Relaxed point defects in Ag2ZnIn2S5 (Cm)

Each is one defect in a periodic cell, named by the atoms that it adds and removes. Nearby atoms may have rearranged, and its site needn't be the most stable one. Unless it was free, the lattice is the bulk crystal's, which may come from another functional.

Cu in place of one Zn atom (Ag10CuIn10S25Zn4, charge +1), relaxed in r2SCAN:
50
Lattice="1.6132 -7.9686 -5.6218 -10.4861 -1.9921 0.0204 3.2264 3.9843 -11.2435" pbc="T T T"
S -6.022 -4.03 -15.321
Zn 2.289 -2.015 -14.536
S -2.064 -4.012 -14.214
In -4.416 -4.005 -13.417
S 1.833 -4.015 -13.376
S 1.84 0.001 -13.365
In -0.423 -3.965 -12.373
In -0.449 0.04 -12.357
S -4.859 -5.986 -11.998
S -4.841 -2 -12.018
Ag 3.147 -3.983 -11.2
Ag 3.201 0.024 -11.163
Ag -7.271 1.933 -11.146
S -0.725 -5.962 -10.866
S -0.742 -1.973 -10.875
S -0.657 1.999 -10.842
Ag -3.091 1.984 -10.163
Ag -3.172 -5.962 -10.124
Ag -3.192 -1.962 -10.105
S -7.617 -7.965 -9.693
S -7.635 -3.97 -9.705
S -7.672 -0.01 -9.673
Zn 0.693 -5.965 -8.934
Zn 0.672 -1.94 -8.931
Cu 0.745 1.991 -8.876
S -3.672 -7.954 -8.592
S -3.683 -3.974 -8.593
S -3.676 0.029 -8.589
In -6.026 -7.974 -7.794
In -6.041 -3.985 -7.792
In -6.036 -0.001 -7.806
S 0.225 -3.958 -7.743
S 0.229 0.05 -7.747
In -2.036 0.018 -6.752
In -2.053 -7.996 -6.735
In -2.056 -3.979 -6.746
S -6.453 -5.983 -6.379
S -6.468 -1.993 -6.384
Ag 1.583 -4.037 -5.559
Ag 1.54 -0.009 -5.578
S -2.333 -5.977 -5.257
S -2.353 -1.981 -5.253
Ag -4.777 -6.009 -4.486
Ag -4.806 -1.988 -4.484
S -9.237 -4 -4.1
Zn -0.923 -1.991 -3.324
S -5.286 -3.996 -2.982
In -7.643 -3.992 -2.194
S -1.378 0.004 -2.12
S -8.056 -2.008 -0.76

Cu in place of one Zn atom (Ag20CuIn20S50Zn9, charge -1), relaxed in r2SCAN:
100
Lattice="-7.2597 1.9921 -11.2231 3.2264 -7.9686 -11.2435 -12.0993 -5.9764 5.6422" pbc="T T T"
S -7.067 -5.977 -18.997
S -3.202 -5.975 -17.618
Ag -5.648 -5.974 -16.864
S -9.596 -7.976 -16.48
Ag -12.02 -7.98 -15.696
Ag -1.531 -5.979 -15.728
S -6.031 -7.954 -15.322
S -6.018 -3.972 -15.328
Zn -8.165 -3.981 -14.55
Zn -8.175 -7.99 -14.507
S -12.572 -9.975 -14.188
S -2.099 -7.964 -14.208
In -14.942 -9.959 -13.418
S -8.672 -9.98 -13.404
In -4.485 -7.983 -13.432
S -8.689 -5.961 -13.368
In -4.468 -3.986 -13.433
S -8.675 -1.991 -13.365
In -10.889 -9.952 -12.382
In -0.457 -7.967 -12.386
In -10.947 -5.977 -12.354
S -4.814 -9.971 -11.999
S -15.301 -7.968 -11.979
S -4.813 -5.977 -11.994
S -4.809 -1.991 -11.998
Ag -7.29 -9.947 -11.29
Ag -7.264 -5.976 -11.242
Ag -7.256 -1.985 -11.236
S -11.217 -11.953 -10.881
S -11.229 -7.965 -10.859
S -0.726 -5.972 -10.884
S -11.211 -3.981 -10.854
Ag -3.156 -9.955 -10.114
Ag -13.646 -7.969 -10.078
Ag -3.153 -5.97 -10.096
Ag -13.644 -3.973 -10.082
Ag -3.149 -1.981 -10.094
S -7.635 -11.943 -9.714
S -7.642 -7.974 -9.703
S -7.634 -3.983 -9.697
S -7.629 0.011 -9.702
Zn -9.786 -11.952 -8.945
Zn -9.791 -7.964 -8.921
Zn 0.711 -5.972 -8.938
Zn -9.779 -3.992 -8.9
Zn -9.773 -0.009 -8.919
S -14.188 -9.967 -8.566
S -3.702 -7.966 -8.589
S -14.187 -5.977 -8.574
S -3.704 -3.979 -8.583
In -6.081 -11.953 -7.827
S -10.296 -9.964 -7.752
In -6.086 -7.969 -7.815
In -16.56 -5.971 -7.799
In -6.085 -3.983 -7.803
S 0.183 -3.985 -7.769
In -6.064 0.001 -7.815
S -10.3 -5.982 -7.736
S -10.298 -1.992 -7.745
In -2.067 -7.991 -6.757
In -2.068 -3.984 -6.751
In -12.552 -9.943 -6.735
In -12.565 -5.933 -6.717
In -12.564 -2.035 -6.715
S -6.423 -9.963 -6.375
S -6.429 -5.981 -6.373
S -16.905 -3.981 -6.354
S -6.43 -1.985 -6.374
Ag -8.873 -9.943 -5.622
Ag -8.879 -5.93 -5.592
Ag -8.879 -2.013 -5.596
S -2.346 -5.988 -5.266
S -2.354 -2 -5.251
S -12.826 -7.962 -5.24
S -12.778 -3.985 -5.197
Ag -4.772 -5.973 -4.474
Ag -15.202 -3.99 -4.481
Ag -4.776 -1.993 -4.473
S -9.246 -11.946 -4.082
S -9.26 -7.967 -4.08
S -9.299 -3.974 -4.079
Zn -11.408 -7.93 -3.268
Cu -11.418 -3.989 -3.276
Zn -0.904 -1.991 -3.323
S -5.321 -7.972 -2.963
S -5.316 -3.984 -2.958
S -15.793 -5.965 -2.942
In -7.71 -7.956 -2.192
S -11.898 -5.949 -2.151
In -7.737 -3.986 -2.247
S -1.423 0.005 -2.15
In -14.115 -5.988 -1.131
In -3.683 -3.988 -1.14
S -8.034 -5.967 -0.756
Ag -10.491 -9.94 -0.003
Ag -10.506 -5.962 -0.039
S -3.95 -1.99 0.359
S -10.86 -7.95 1.538
S -6.927 -3.969 2.653
Ag -12.091 -5.964 5.618

Cu in place of one Zn atom (Ag20CuIn20S50Zn9, atomic moments summing to 0.8 μB), relaxed in r2SCAN:
100
Lattice="-7.2597 1.9921 -11.2231 3.2264 -7.9686 -11.2435 -12.0993 -5.9764 5.6422" pbc="T T T"
S -7.076 -5.975 -18.98
S -3.226 -5.979 -17.604
Ag -5.672 -5.994 -16.837
S -9.616 -7.974 -16.472
Ag -12.039 -7.975 -15.682
Ag -1.55 -5.98 -15.716
S -6.043 -7.989 -15.315
S -6.04 -3.996 -15.318
Zn -8.199 -8.001 -14.507
Zn -8.193 -3.994 -14.537
S -12.585 -9.971 -14.174
S -2.106 -7.967 -14.195
In -14.952 -9.965 -13.399
S -8.685 -9.991 -13.373
In -4.482 -7.984 -13.413
S -8.695 -5.981 -13.356
In -4.476 -3.987 -13.423
S -8.685 -1.996 -13.356
In -10.918 -9.958 -12.359
In -0.467 -7.966 -12.368
In -10.956 -5.984 -12.341
S -4.847 -9.972 -11.984
S -15.324 -7.972 -11.964
S -4.837 -5.982 -11.989
S -4.831 -1.995 -11.989
Ag -7.324 -9.952 -11.241
Ag 3.215 -7.96 -11.245
Ag -7.283 -5.971 -11.223
Ag -7.276 -1.985 -11.219
S -11.23 -11.951 -10.853
S -0.743 -5.971 -10.868
S -11.24 -7.969 -10.843
S -11.229 -3.988 -10.844
Ag -3.176 -9.956 -10.102
Ag -13.66 -7.972 -10.066
Ag -3.172 -5.97 -10.091
Ag -13.663 -3.979 -10.074
Ag -3.17 -1.98 -10.087
S -7.637 -11.951 -9.693
S -7.651 -7.973 -9.693
S -7.644 -3.983 -9.688
S -7.654 0.009 -9.688
Zn -9.788 -11.955 -8.918
Zn -9.802 -7.964 -8.911
Zn 0.699 -5.969 -8.93
Zn -9.791 -3.992 -8.897
Zn -9.802 -0.015 -8.902
S -14.2 -9.967 -8.555
S -3.716 -7.966 -8.58
S -14.199 -5.978 -8.561
S -3.715 -3.98 -8.575
In -6.083 -11.959 -7.797
In -6.092 -7.978 -7.799
In -16.568 -5.973 -7.778
In -6.09 -3.988 -7.794
S 0.18 -3.973 -7.759
In -6.082 0 -7.802
S -10.303 -9.962 -7.734
S -10.307 -5.978 -7.721
S -10.31 -1.999 -7.721
In -12.566 -9.947 -6.723
In -2.082 -7.985 -6.748
In -12.582 -5.935 -6.706
In -2.079 -3.98 -6.743
In -12.585 -2.033 -6.705
S -6.445 -9.965 -6.357
S -6.451 -5.984 -6.363
S -6.451 -1.993 -6.362
S -16.923 -3.987 -6.333
Ag -8.893 -9.94 -5.595
Ag -8.899 -5.94 -5.562
Ag 1.587 -3.99 -5.623
Ag -8.899 -2.032 -5.565
S -2.363 -5.984 -5.257
S -12.845 -7.961 -5.23
S -12.793 -3.984 -5.188
S -2.362 -1.993 -5.245
Ag -4.786 -5.971 -4.467
Ag -15.219 -3.985 -4.46
Ag -4.784 -1.988 -4.468
S -9.254 -11.938 -4.072
S -9.266 -7.947 -4.068
S -9.296 -3.984 -4.057
Zn -11.424 -7.925 -3.271
Cu -11.381 -3.984 -3.255
Zn -0.917 -1.994 -3.314
S -5.329 -7.966 -2.952
S -15.811 -5.966 -2.929
S -5.322 -3.981 -2.945
In -7.705 -7.964 -2.166
In -7.714 -3.991 -2.193
S -11.906 -5.939 -2.128
S -1.43 -0.002 -2.132
In -14.141 -5.974 -1.116
In -3.687 -3.989 -1.12
S -8.07 -5.975 -0.739
Ag -10.545 -5.978 0.006
S -3.971 -1.991 0.373
S -10.867 -7.969 1.547
S -6.939 -3.974 2.663

Li in place of one Zn atom (Ag20In20LiS50Zn9, charge -1), relaxed in r2SCAN:
100
Lattice="-7.2597 1.9921 -11.2231 3.2264 -7.9686 -11.2435 -12.0993 -5.9764 5.6422" pbc="T T T"
S -7.077 -5.989 -18.992
S -3.209 -5.972 -17.622
Ag -5.654 -5.958 -16.868
S -9.608 -7.965 -16.489
Ag -12.029 -7.973 -15.7
Ag -1.541 -5.976 -15.73
S -6.044 -7.94 -15.329
S -6.027 -3.966 -15.324
Zn -8.189 -7.941 -14.522
Zn -8.172 -3.959 -14.544
S -12.587 -9.961 -14.183
S -2.11 -7.959 -14.211
In -14.958 -9.956 -13.419
S -8.701 -9.877 -13.359
In -4.498 -7.98 -13.44
S -8.697 -5.932 -13.367
In -4.477 -3.985 -13.43
S -8.669 -1.975 -13.359
In -10.916 -9.929 -12.369
In -0.465 -7.968 -12.393
In -10.954 -5.971 -12.353
S -4.809 -9.972 -12.01
S -15.314 -7.967 -11.979
S -4.821 -5.977 -11.995
S -4.812 -1.993 -11.988
Ag -7.275 -9.948 -11.288
Ag -7.27 -5.975 -11.244
Ag -7.259 -1.988 -11.229
S -11.225 -11.948 -10.883
S -0.735 -5.975 -10.89
S -11.247 -7.949 -10.846
S -11.219 -3.977 -10.85
Ag -3.158 -9.945 -10.121
Ag -13.665 -7.975 -10.078
Ag -3.159 -5.962 -10.101
Ag -13.65 -3.978 -10.075
Ag -3.15 -1.981 -10.09
S -7.635 -11.941 -9.72
S -7.641 -7.971 -9.704
S -7.635 -3.985 -9.695
S -7.644 0.011 -9.702
Zn -9.784 -11.948 -8.953
Zn -9.788 -7.96 -8.926
Zn 0.697 -5.997 -8.944
Zn -9.781 -3.991 -8.907
Zn -9.787 -0.016 -8.915
S -14.199 -9.969 -8.565
S -3.705 -7.961 -8.597
S -14.199 -5.984 -8.576
S -3.712 -3.978 -8.582
In -6.088 -11.954 -7.828
S -10.299 -9.963 -7.76
In -6.087 -7.969 -7.818
In -16.568 -5.973 -7.787
In -6.093 -3.983 -7.796
S 0.173 -4.025 -7.765
In -6.077 0.004 -7.819
S -10.301 -5.982 -7.739
S -10.306 -1.996 -7.745
In -2.079 -7.98 -6.762
In -12.555 -9.947 -6.741
In -12.568 -5.95 -6.732
In -2.079 -3.984 -6.749
In -12.575 -2.019 -6.735
S -6.428 -9.964 -6.379
S -6.427 -5.986 -6.374
S -16.923 -3.978 -6.354
S -6.436 -1.978 -6.379
Ag -8.886 -13.936 -5.631
Ag -8.879 -9.956 -5.63
Ag -8.881 -5.96 -5.595
Ag -8.889 -1.999 -5.597
S -2.349 -5.985 -5.261
S -12.84 -3.984 -5.267
S -12.83 -7.971 -5.244
S -2.375 -2.007 -5.241
Ag -4.775 -5.979 -4.474
Ag -15.236 -3.977 -4.465
Ag -4.797 -1.99 -4.469
S -9.259 -11.953 -4.084
S -9.269 -7.988 -4.079
S -9.215 -3.98 -4.109
Zn -11.415 -7.986 -3.265
Li -11.397 -3.99 -3.265
Zn -0.906 -1.984 -3.329
S -5.328 -7.973 -2.961
S -5.293 -3.989 -2.955
S -15.804 -5.964 -2.941
In -7.709 -3.988 -2.254
In -7.719 -7.955 -2.192
S -1.432 0.01 -2.159
S -11.925 -6.058 -2.103
In -14.143 -6 -1.118
In -3.672 -3.986 -1.131
S -8.03 -5.964 -0.758
Ag -10.501 -9.94 -0.002
Ag -10.494 -5.966 -0.029
S -3.953 -1.986 0.359
S -10.859 -7.955 1.545
S -6.937 -3.96 2.639

Li in place of one Zn atom (Ag20In20LiS50Zn9, atomic moments summing to 0.8 μB), relaxed in r2SCAN:
100
Lattice="-7.2597 1.9921 -11.2231 3.2264 -7.9686 -11.2435 -12.0993 -5.9764 5.6422" pbc="T T T"
S -7.065 -5.988 -18.978
S -3.216 -5.978 -17.614
Ag -5.656 -5.976 -16.841
S -9.607 -7.965 -16.479
Ag -12.026 -7.974 -15.687
Ag -1.537 -5.984 -15.727
S -6.042 -7.96 -15.322
S -6.026 -3.987 -15.319
Zn -8.197 -7.943 -14.512
Zn -8.179 -3.964 -14.537
S -12.577 -9.962 -14.173
S -2.105 -7.964 -14.204
S -12.577 -5.98 -14.173
In -14.941 -9.964 -13.406
In -4.481 -7.986 -13.419
S -8.687 -5.935 -13.352
In -4.465 -3.993 -13.418
S -8.688 -9.875 -13.336
S -8.661 -1.983 -13.342
In -10.91 -9.93 -12.353
In -0.464 -7.972 -12.381
In -10.946 -5.973 -12.336
S -4.831 -9.977 -11.997
S -15.322 -7.974 -11.973
S -4.833 -5.986 -11.988
S -4.816 -2.003 -11.981
Ag 3.212 -7.968 -11.252
Ag -7.299 -9.953 -11.236
Ag -7.278 -5.976 -11.215
Ag -7.258 -1.993 -11.205
S -11.22 -11.95 -10.872
S -0.736 -5.979 -10.879
S -11.247 -7.95 -10.831
S -11.22 -3.98 -10.832
Ag -3.164 -9.946 -10.116
Ag -13.666 -7.981 -10.071
Ag -3.162 -5.966 -10.095
Ag -13.657 -3.981 -10.071
Ag -3.148 -1.985 -10.083
S -7.633 -11.953 -9.705
S -7.637 -7.97 -9.687
S -7.634 -3.987 -9.681
S -7.64 0.009 -9.694
Zn -9.79 -11.95 -8.939
Zn -9.791 -7.955 -8.912
Zn 0.696 -5.997 -8.937
Zn -9.783 -3.988 -8.89
Zn -9.787 -0.016 -8.905
S -14.195 -9.977 -8.562
S -3.704 -7.963 -8.588
S -14.198 -5.988 -8.571
S -3.709 -3.981 -8.575
In -6.076 -11.961 -7.808
In -6.075 -7.975 -7.796
In -16.56 -5.981 -7.772
In -6.081 -3.989 -7.78
S 0.186 -4.023 -7.755
In -6.062 -0.001 -7.806
S -10.292 -9.961 -7.743
S -10.294 -5.979 -7.715
S -10.298 -1.994 -7.722
In -2.076 -7.98 -6.754
In -12.557 -9.953 -6.733
In -12.575 -5.949 -6.723
In -2.075 -3.983 -6.742
In -12.581 -2.018 -6.726
S -6.434 -9.97 -6.364
S -6.44 -5.99 -6.359
S -6.447 -1.983 -6.368
S -16.927 -3.986 -6.342
Ag -8.883 -9.964 -5.604
Ag 1.595 -3.983 -5.621
Ag -8.901 -2.011 -5.556
Ag -8.897 -5.967 -5.548
S -2.35 -5.986 -5.254
S -12.84 -3.982 -5.257
S -12.829 -7.975 -5.237
S -2.373 -2.007 -5.237
Ag -4.775 -5.98 -4.466
Ag -15.236 -3.981 -4.453
Ag -4.793 -1.992 -4.468
S -9.253 -11.953 -4.078
S -9.259 -7.983 -4.073
S -9.2 -3.985 -4.093
Zn -11.416 -7.992 -3.268
Li -11.411 -3.982 -3.254
Zn -0.919 -1.992 -3.318
S -15.796 -5.97 -2.933
S -5.285 -3.988 -2.942
In -7.695 -7.963 -2.171
In -7.683 -3.993 -2.218
S -11.905 -6.061 -2.09
S -1.426 0.005 -2.145
In -14.129 -5.998 -1.113
In -3.666 -3.99 -1.112
S -8.049 -5.972 -0.748
Ag -10.514 -5.988 0.015
S -3.955 -1.989 0.374
S -10.863 -7.976 1.557
S -6.936 -3.962 2.643

Si in place of one S atom (Ag10In10S24SiZn5, charge -2), relaxed in r2SCAN:
50
Lattice="1.6132 -7.9686 -5.6218 -10.4861 -1.9921 0.0204 3.2264 3.9843 -11.2435" pbc="T T T"
S -6.021 -4.021 -15.32
Zn 2.29 -1.974 -14.593
S -2.159 -3.97 -14.177
In -4.512 -3.96 -13.397
S 1.78 -0.011 -13.425
S 1.854 -3.937 -13.345
In -0.427 -3.977 -12.427
In -0.491 0.152 -12.263
S -4.823 -5.957 -11.959
S -4.868 -1.967 -11.962
Ag 3.127 0.077 -11.279
Ag 3.212 -3.898 -11.221
S -0.699 -5.981 -10.923
S -0.709 -2.064 -10.885
Si -0.974 1.983 -10.639
Ag -3.094 -5.86 -10.124
Ag -3.111 -1.932 -10.141
Ag -3.307 2.002 -10.129
S -7.631 -7.933 -9.725
S -7.63 -3.919 -9.658
S -7.592 0.009 -9.61
Zn 0.71 -6.006 -8.96
Zn 0.683 1.978 -9.022
Zn 0.68 -2.016 -8.95
S -3.684 -7.856 -8.646
S -3.7 -3.919 -8.573
S -3.734 -0.013 -8.542
In -6.028 -7.985 -7.867
In -6.071 -3.982 -7.777
S 0.197 -4.007 -7.768
S 0.249 -0.061 -7.694
In -6.071 -0.03 -7.719
In -2.031 -0.018 -6.779
In -2.12 -8.16 -6.67
In -2.06 -3.97 -6.736
S -6.43 -6.011 -6.398
S -6.405 -2.029 -6.284
Ag 1.612 -4.018 -5.636
Ag -8.863 -2.009 -5.552
S -2.309 -5.94 -5.303
S -2.358 -1.977 -5.244
Ag -4.702 -6.055 -4.546
Ag -4.784 -2.013 -4.303
S -9.243 -4.032 -4.07
Zn -0.906 -1.994 -3.293
S -5.3 -4.111 -2.993
In -7.641 -4.001 -2.21
S -1.46 0.017 -2.203
S -8.154 -1.995 -0.834
Ag -0.106 -0.046 -0.049

Si in place of one S atom (Ag10In10S24SiZn5), loosely relaxed in r2SCAN:
50
Lattice="1.6132 -7.9686 -5.6218 -10.4861 -1.9921 0.0204 3.2264 3.9843 -11.2435" pbc="T T T"
S -5.968 -4.074 -15.305
Zn 2.352 -2.028 -14.599
S -2.168 -4.939 -14.067
S 1.656 -4.016 -13.487
S 1.903 -0.056 -13.395
In -4.548 -4.188 -13.317
In -0.355 -0.111 -12.422
In -0.503 -4.147 -12.282
S -4.658 -2.065 -12.021
S -5.078 -5.988 -11.743
Ag 2.899 -3.878 -11.303
Ag -7.091 -1.893 -11.256
Ag -7.221 1.847 -11.18
S -0.597 1.957 -11.019
S -0.808 -2.056 -10.913
Ag -2.975 1.41 -10.661
S -0.758 -5.978 -10.638
Ag -3.243 -5.689 -10.009
Ag -3.201 -1.287 -9.996
S -7.656 -7.918 -9.752
S 2.796 -1.898 -9.752
S -7.712 -0.053 -9.611
Zn 0.666 -1.962 -8.938
Zn 0.633 1.897 -8.907
Zn 0.761 -5.954 -8.845
S -3.64 -7.896 -8.682
S -3.689 -3.577 -8.637
Si -3.821 0.682 -8.477
In -6.024 -7.955 -7.946
In -6.096 -3.883 -7.877
S 0.239 -3.94 -7.717
S 0.14 -0.033 -7.705
In -6.161 0.068 -7.687
In -1.998 -7.985 -6.863
In -2.048 -3.897 -6.806
In -2.162 0.045 -6.661
S -6.399 -5.959 -6.498
S -6.472 -2.001 -6.319
Ag -8.803 -6.077 -5.597
Ag 1.56 0.01 -5.605
S -2.244 -5.972 -5.365
S -2.34 -2.004 -5.196
Ag -4.62 -5.595 -4.855
Ag -4.788 -2.056 -4.44
S -9.23 -4.05 -4.136
Zn -0.869 -2.025 -3.326
S -5.269 -4.114 -2.983
In -7.685 -4.071 -2.264
S -1.315 -0.027 -2.124
S -8.067 -1.995 -0.932

Si in place of one S atom (Ag10In10S24SiZn5, charge -1, atomic moments summing to 0.5 μB), loosely relaxed in r2SCAN:
50
Lattice="1.6132 -7.9686 -5.6218 -10.4861 -1.9921 0.0204 3.2264 3.9843 -11.2435" pbc="T T T"
S -6.037 -4.002 -15.363
Zn 2.308 -2.007 -14.584
S -2.095 -4.034 -14.198
In -4.503 -4.064 -13.457
S 1.779 -3.998 -13.429
S 1.819 -0.024 -13.376
In -0.444 -4.041 -12.361
In -0.45 -0.012 -12.379
S -4.877 -6.003 -11.997
S -4.825 -2.051 -12.043
Ag 3.174 -3.938 -11.301
Ag -7.253 -1.963 -11.203
Ag 3.219 3.912 -11.249
S -0.674 -2.019 -10.905
S -0.713 2.01 -10.932
S -0.721 -5.984 -10.848
Ag -3.167 -5.902 -10.152
Ag -3.122 -2.046 -10.162
Ag -3.153 2.022 -10.175
S -7.659 -7.921 -9.719
S -7.639 -3.988 -9.676
S 2.769 1.982 -9.703
Zn 0.692 -5.949 -8.941
Zn 0.706 -1.939 -8.893
Si -3.681 -0.007 -8.926
Zn 0.664 1.923 -8.919
S -3.683 -7.94 -8.631
S -3.7 -3.954 -8.567
In -6.068 -7.938 -7.874
In -5.975 -0.022 -7.892
In -6.092 -3.939 -7.78
S 0.184 -3.961 -7.747
S 0.201 -0.005 -7.7
In -2.222 -0.009 -6.878
In -2.043 -7.959 -6.8
In -2.067 -3.945 -6.721
S -6.4 -5.979 -6.384
S -6.481 -1.983 -6.347
Ag -8.848 -5.969 -5.628
Ag 1.58 0.007 -5.584
S -2.358 -5.986 -5.277
S -2.321 -1.99 -5.216
Ag -4.76 -1.994 -4.522
Ag -4.784 -6.021 -4.441
S -9.237 -4.007 -4.058
Zn -0.903 -2.018 -3.318
S -5.307 -3.987 -2.972
In -7.679 -4.005 -2.175
S -1.393 0.008 -2.16
S -8.061 -1.956 -0.823

Si in place of one S atom (Ag10In10S24SiZn5, charge +2), loosely relaxed in r2SCAN:
50
Lattice="1.6132 -7.9686 -5.6218 -10.4861 -1.9921 0.0204 3.2264 3.9843 -11.2435" pbc="T T T"
S -5.999 -3.978 -15.306
Zn 2.316 -2.006 -14.6
S -2.057 -4.223 -14.31
S 1.865 -4.079 -13.461
In -4.395 -3.965 -13.453
S 1.889 -0.083 -13.301
In -0.431 -4.115 -12.47
In -0.447 -0.061 -12.518
S -4.751 -1.983 -11.986
S -4.635 -5.937 -11.933
Ag -7.12 -6.164 -11.342
Ag -7.195 -2.095 -11.143
S -0.744 -2.078 -11.052
S -0.791 2.002 -11.114
S -0.863 -5.818 -10.66
Ag -3.163 -1.621 -10.098
Ag -3.185 1.625 -10.091
Ag -3.271 -5.653 -9.763
S -7.579 -4.149 -9.802
S -7.602 0.025 -9.817
S -7.669 -8.012 -9.687
Zn 0.672 2.097 -9.303
Zn 0.739 -2.124 -9.19
Zn 0.693 -5.824 -8.837
S -3.754 -7.865 -8.665
S -3.786 -3.579 -8.488
S -2.2 0.005 -8.408
Si -0.037 -0.021 -8.117
In -6.087 -7.976 -7.79
In -6.157 -4 -7.802
S 0.182 -3.838 -7.675
In -6.873 0.059 -7.525
In -2.071 -7.891 -6.872
In -2.109 -3.862 -6.683
S -6.444 -5.984 -6.362
S -6.832 -2.055 -6.334
In -1.626 0.003 -5.902
Ag 1.068 -0.023 -5.832
Ag -8.836 -9.873 -5.643
Ag 1.59 -3.981 -5.573
S -2.34 -5.952 -5.298
S -2.556 -2.076 -4.967
Ag -4.762 -6.17 -4.472
Ag -5.119 -1.976 -4.452
S -9.299 -3.96 -4.079
Zn -0.922 -2.075 -3.201
S -5.339 -4.092 -3.078
In -7.686 -3.991 -2.23
S -1.383 0.049 -2.144
S -8.002 -2.03 -0.74

Si in place of one S atom (Ag10In10S24SiZn5, charge +1, atomic moments summing to 0.6 μB), loosely relaxed in r2SCAN:
50
Lattice="1.6132 -7.9686 -5.6218 -10.4861 -1.9921 0.0204 3.2264 3.9843 -11.2435" pbc="T T T"
S -5.999 -3.97 -15.299
Zn 2.318 -1.992 -14.59
S -2.065 -4.198 -14.3
In -4.402 -3.964 -13.453
S 1.86 -4.041 -13.467
S 1.876 -0.073 -13.299
In -0.426 -4.109 -12.472
In -0.455 -0.058 -12.496
S -4.76 -1.992 -11.974
S -4.627 -5.951 -11.942
Ag -7.115 -6.173 -11.357
Ag -7.205 -2.098 -11.136
S -0.771 2.016 -11.114
S -0.716 -2.083 -11.047
S -0.853 -5.834 -10.677
Ag -3.136 -1.642 -10.118
Ag -3.164 1.642 -10.096
Ag -3.257 -5.66 -9.778
S -7.598 -4.164 -9.794
S -7.601 0.045 -9.828
S -7.664 -8.013 -9.681
Zn 0.662 2.054 -9.242
Zn 0.72 -2.083 -9.111
Zn 0.693 -5.851 -8.846
S -3.755 -7.866 -8.661
S -3.789 -3.605 -8.484
S -2.259 -0.003 -8.402
Si -0.05 -0.002 -8.155
In -6.093 -7.973 -7.793
In -6.165 -4.008 -7.82
S 0.177 -3.894 -7.677
In -6.892 0.049 -7.544
In -2.073 -7.893 -6.868
In -2.104 -3.87 -6.691
S -6.436 -5.981 -6.358
S -6.82 -2.061 -6.339
In -1.605 -0.006 -5.943
Ag 1.086 -0.035 -5.856
Ag -8.83 -9.847 -5.669
Ag -8.884 -5.944 -5.558
S -2.341 -5.953 -5.293
S -2.548 -2.077 -4.981
Ag -4.756 -6.147 -4.463
Ag -5.106 -1.974 -4.459
S -9.301 -3.95 -4.056
Zn -0.928 -2.077 -3.207
S -5.348 -4.077 -3.057
In -7.699 -3.996 -2.211
S -1.394 0.036 -2.152
S -7.992 -2.021 -0.737

P in place of one S atom (Ag10In10PS24Zn5, charge +1), relaxed in r2SCAN:
50
Lattice="1.6132 -7.9686 -5.6218 -10.4861 -1.9921 0.0204 3.2264 3.9843 -11.2435" pbc="T T T"
S -5.962 -4.048 -15.292
Zn 2.351 -1.991 -14.599
S -2.167 -5.008 -14.036
S 1.682 -3.99 -13.476
S 1.9 -0.016 -13.414
In -4.583 -4.166 -13.288
In -0.355 -0.101 -12.445
In -0.46 -4.133 -12.262
S -4.658 -2.033 -12.018
S -5.051 -5.995 -11.733
Ag 2.913 -3.915 -11.269
Ag -7.106 -1.903 -11.276
Ag -7.213 1.91 -11.186
S -0.615 1.938 -11
S -0.835 -2.041 -10.923
S -0.763 -5.985 -10.655
Ag -2.981 1.378 -10.633
Ag -3.234 -5.716 -9.978
Ag -3.246 -1.367 -9.924
S 2.792 -1.893 -9.77
S -7.646 -7.958 -9.742
S -7.666 -0.029 -9.627
Zn 0.655 -1.978 -8.976
Zn 0.657 1.945 -8.935
Zn 0.768 -5.984 -8.845
S -3.645 -7.905 -8.664
S -3.693 -3.59 -8.635
P -3.816 0.715 -8.383
In -6.025 -7.975 -7.918
In -6.109 -3.909 -7.889
S 0.238 -3.951 -7.752
S 0.121 -0.01 -7.762
In -6.215 0.082 -7.662
In -2.009 -7.992 -6.843
In -2.036 -3.911 -6.813
In -2.09 0.069 -6.623
S -6.417 -5.965 -6.495
S -6.423 -1.994 -6.34
Ag 1.592 0.023 -5.678
Ag -8.83 -6.064 -5.613
S -2.235 -5.968 -5.361
S -2.375 -1.985 -5.239
Ag -4.608 -5.594 -4.893
Ag -4.806 -2.07 -4.392
S -9.238 -4.021 -4.181
Zn -0.873 -1.995 -3.366
S -5.274 -4.143 -2.997
In -7.697 -4.064 -2.309
S -1.329 -0.039 -2.117
S -8.056 -2.031 -0.906
